Relaxed structures: Pm-3m NdCd(110) on P2/c InTaO4(110)

2 cells of NdCd(110) on 1 of InTaO4(110), with [1-10] along [001]; the film is strained by −1.2% and −4.7% in the plane and +2.9% along its normal. The learned potential PET-MAD placed the film on the substrate, for up to three pairs of terminations. DFT then relaxed up to 6 Å on each side of the interface, with the rest of the substrate held and the rest of the film rigid, and the same atoms of each slab alone.

The interface (10 Cd, 10 In, 10 Nd, 40 O and 10 Ta atoms), relaxed in r2SCAN+rVV10:
80
Lattice="5.1621 0 0 -0.1122 7.5374 0 0 0 46.08" pbc="T T F"
O 1.35 1.103 7.057
O 1.809 4.595 7.114
In 1.598 6.629 7.695
Ta 1.328 2.865 7.779
O 4.77 3.23 8.198
O 3.45 7.229 8.327
O 2.208 2.599 9.404
O 0.575 6.267 9.503
In 4.051 3.436 10.126
Ta 4.053 7.185 10.062
O 4.887 1.384 10.309
O 3.115 5.309 10.334
O 2.501 0.034 11.107
O 0.684 3.963 11.175
In 1.487 1.865 11.387
Ta 1.463 5.675 11.369
O 4.991 6.632 11.906
O 3.254 2.865 12.071
O 2.209 5.548 13.099
O 0.518 1.784 13.257
Ta 4.04 2.767 13.79
In 3.984 6.556 13.773
O 3.099 0.878 14.014
O 4.79 4.492 13.982
O 2.4 3.117 14.851
O 0.596 7.04 14.884
Ta 1.459 1.229 15.076
In 1.403 4.977 15.093
O 4.981 2.212 15.608
O 3.177 5.985 15.766
O 2.209 1.113 16.808
O 0.406 4.886 16.966
In 3.984 2.121 17.482
Ta 3.928 5.87 17.499
O 4.79 0.058 17.691
O 2.987 3.981 17.724
O 0.596 2.606 18.593
O 2.287 6.22 18.561
In 1.403 0.543 18.802
Ta 1.347 4.332 18.785
O 4.868 5.315 19.318
O 3.177 1.551 19.476
O 2.088 4.24 20.519
O 0.414 0.435 20.68
Ta 3.956 1.439 21.196
In 3.879 5.248 21.17
O 4.695 3.174 21.368
O 2.878 7.1 21.472
O 2.333 1.806 22.311
O 0.441 5.723 22.409
In 1.292 3.648 22.504
Ta 1.254 7.459 22.568
O 4.924 0.969 23.017
O 3.083 4.636 23.126
O 2.003 7.406 24.283
O 0.395 3.624 24.454
Ta 4.069 4.848 24.72
In 3.825 1.245 24.848
O 4.695 6.536 25.056
O 2.504 4.967 25.83
Nd 1.324 6.786 26.531
Nd 1.419 3.089 26.593
Cd 4.041 1.341 27.712
Cd 4.149 4.674 27.805
Cd 1.564 1.186 29.533
Cd 1.569 4.916 29.64
Nd 4.065 6.854 30.152
Nd 4.116 3.026 30.32
Cd 4.135 1.171 32.894
Nd 1.526 3.055 32.894
Cd 4.079 4.939 32.894
Nd 1.47 6.824 32.894
Nd 4.1 3.054 35.596
Nd 4.044 6.823 35.596
Cd 1.545 1.173 36.147
Cd 1.489 4.942 36.147
Cd 4.135 1.173 38.303
Cd 4.079 4.941 38.303
Nd 1.526 3.06 38.866
Nd 1.47 6.828 38.866

The strained slab of Pm-3m NdCd(110) alone (10 Cd and 10 Nd atoms), relaxed in r2SCAN+rVV10:
20
Lattice="5.1621 0 0 -0.1122 7.5374 0 0 0 25.6" pbc="T T F"
Nd 1.595 3.158 7.314
Nd 1.539 6.926 7.314
Cd 4.202 1.273 7.356
Cd 4.146 5.043 7.357
Cd 1.625 1.272 9.996
Nd 4.175 3.158 10.04
Cd 1.568 5.045 9.996
Nd 4.119 6.927 10.047
Cd 4.184 1.274 12.795
Nd 1.575 3.158 12.795
Cd 4.128 5.042 12.795
Nd 1.519 6.927 12.795
Nd 4.149 3.157 15.498
Nd 4.093 6.926 15.498
Cd 1.593 1.276 16.048
Cd 1.537 5.045 16.048
Cd 4.184 1.276 18.205
Cd 4.128 5.044 18.205
Nd 1.574 3.163 18.767
Nd 1.518 6.932 18.767
